Relaxed structures from a DFT study of hexafluorobutadiene adsorbed on a free sheet of graphene

They can include metastable forms and reference structures, such as a clean host or a free molecule. Learned potentials proposed many of the starting structures, and made any amorphous part.

A slab (C54F6), relaxed in r2SCAN+rVV10 with the first atom held:
60
Lattice="12.2736 0 0 -6.1368 10.6293 0 0 0 21" pbc="T T F"
C 0 0 5.001
C 1.228 2.126 4.946
C 1.228 3.543 4.94
C 0.001 4.252 4.944
C 2.455 4.252 4.948
C 2.455 0 4.968
C 4.91 0.001 4.969
C 7.364 0 4.975
C 9.819 0 4.987
C 0 1.417 4.966
C 2.455 1.418 4.954
C 4.91 1.418 4.965
C 7.365 1.417 4.974
C 9.819 1.417 4.976
C -1.227 2.125 4.962
C 3.682 2.127 4.956
C 6.137 2.126 4.97
C 8.592 2.126 4.973
C -1.227 3.543 4.951
C 3.682 3.543 4.955
C 6.137 3.543 4.97
C 8.592 3.543 4.97
C -2.454 4.252 4.962
C 4.91 4.252 4.965
C 7.364 4.252 4.972
C -2.454 5.669 4.967
C 0.001 5.669 4.954
C 2.455 5.669 4.958
C 4.91 5.669 4.971
C 7.365 5.669 4.975
C -3.682 6.378 4.974
C -1.227 6.378 4.964
C 1.228 6.378 4.96
C 3.682 6.378 4.969
C 6.137 6.378 4.978
C -3.682 7.795 4.978
C -1.227 7.795 4.97
C 1.228 7.795 4.97
C 3.682 7.795 4.98
C 6.137 7.795 4.988
C -4.909 8.504 4.986
C -2.455 8.504 4.975
C 0 8.504 4.971
C 2.455 8.504 4.977
C 4.91 8.504 4.991
C -4.909 9.921 4.986
C -2.454 9.921 4.971
C 0 9.921 4.973
C 2.455 9.921 4.981
C 4.91 9.921 4.998
C 1.831 0.372 8.12
F 11.816 0.376 8.14
F 3.037 0.886 8.108
C 0.691 1.072 8.138
C 0.556 2.505 8.134
F 10.483 2.689 8.11
C -0.585 3.204 8.116
F 1.703 3.203 8.128
F -0.609 4.517 8.103
F -4.284 9.688 8.113

A slab (C54F6), relaxed in r2SCAN+rVV10 with the first atom held:
60
Lattice="12.2736 0 0 -6.1368 10.6293 0 0 0 21" pbc="T T F"
C 0 0 5.001
C 2.455 0 5.022
C 4.91 0 5.047
C 7.364 0 5.049
C 9.819 0 5.029
C 0 1.417 5.004
C 2.455 1.417 5.025
C 4.91 1.417 5.048
C 9.819 1.417 5.03
C -1.227 2.126 5.015
C 1.228 2.126 5.013
C 3.682 2.126 5.039
C 8.592 2.126 5.043
C -1.227 3.543 5.02
C 1.228 3.543 5.019
C 3.682 3.543 5.039
C 6.137 3.543 5.048
C 8.592 3.543 5.042
C -2.454 4.251 5.034
C 0 4.251 5.019
C 2.455 4.251 5.031
C 4.91 4.251 5.044
C 7.364 4.251 5.045
C -2.454 5.669 5.037
C 0 5.668 5.031
C 2.455 5.668 5.035
C 4.91 5.669 5.038
C 7.365 5.669 5.039
C -3.682 6.377 5.037
C -1.227 6.377 5.037
C 1.228 6.377 5.036
C 3.682 6.377 5.036
C 6.137 6.377 5.034
C -3.682 7.794 5.031
C -1.227 7.794 5.042
C 1.228 7.794 5.042
C 3.683 7.794 5.033
C 6.137 7.794 5.021
C -4.909 8.503 5.017
C -2.454 8.503 5.037
C 0 8.503 5.045
C 2.455 8.503 5.039
C 4.91 8.503 5.021
C -4.909 9.92 5.007
C -2.454 9.92 5.037
C 0 9.92 5.049
C 2.455 9.92 5.042
C 4.91 9.92 5.014
C 7.364 1.417 5.05
C 6.137 2.126 5.051
F -0.078 2.884 7.825
F 6.238 9.416 7.875
F -3.894 9.527 8.244
C -5.019 10.193 8.164
C 1.016 0.875 8.389
C -0.191 1.658 8.373
F 2.151 1.557 8.641
F 9.8 2.018 8.667
C 10.881 1.294 8.823
F 10.638 0.169 9.452

A slab (C54F6), relaxed in r2SCAN+rVV10 with the first atom held:
60
Lattice="12.2736 0 0 -6.1368 10.6293 0 0 0 21" pbc="T T F"
C 0 0 5.001
C 2.454 0 5.019
C 4.909 0 5.021
C 7.363 0 5.004
C 9.818 0 4.989
C 0 1.417 4.991
C 2.454 1.417 5.012
C 4.909 1.417 5.02
C 7.364 1.417 5.004
C 9.819 1.417 4.983
C -1.228 2.126 4.984
C 1.227 2.126 4.998
C 3.681 2.126 5.018
C 6.136 2.126 5.017
C 8.591 2.126 4.997
C -1.227 3.543 4.996
C 1.227 3.543 5.001
C 3.682 3.543 5.02
C 6.136 3.543 5.025
C 8.591 3.543 5.014
C -2.455 4.251 5.014
C 0 4.251 5.002
C 2.454 4.251 5.014
C 4.909 4.251 5.027
C 7.364 4.252 5.027
C -2.455 5.669 5.027
C 0 5.668 5.018
C 2.454 5.669 5.021
C 4.909 5.669 5.03
C 7.364 5.669 5.034
C -3.682 6.377 5.035
C -1.228 6.377 5.026
C 1.227 6.377 5.021
C 3.681 6.377 5.026
C 6.136 6.377 5.034
C -3.682 7.795 5.034
C -1.228 7.794 5.029
C 1.227 7.794 5.021
C 3.682 7.794 5.021
C 6.137 7.795 5.029
C -4.91 8.503 5.029
C -2.455 8.503 5.031
C 0 8.503 5.023
C 2.454 8.503 5.014
C 4.909 8.503 5.019
C -4.91 9.92 5.018
C -2.455 9.92 5.026
C 0 9.92 5.017
C 2.454 9.92 5
C 4.909 9.92 5.002
F 8.761 0.742 7.832
F -0.014 2.902 7.805
C 9.93 0.25 8.164
C -1.163 2.426 8.323
F 3.766 9.576 8.286
C 11.017 0.992 8.39
F -1.967 4.606 8.488
F -0.113 0.349 8.695
C 10.189 3.317 8.695
F 9.061 3.009 9.288
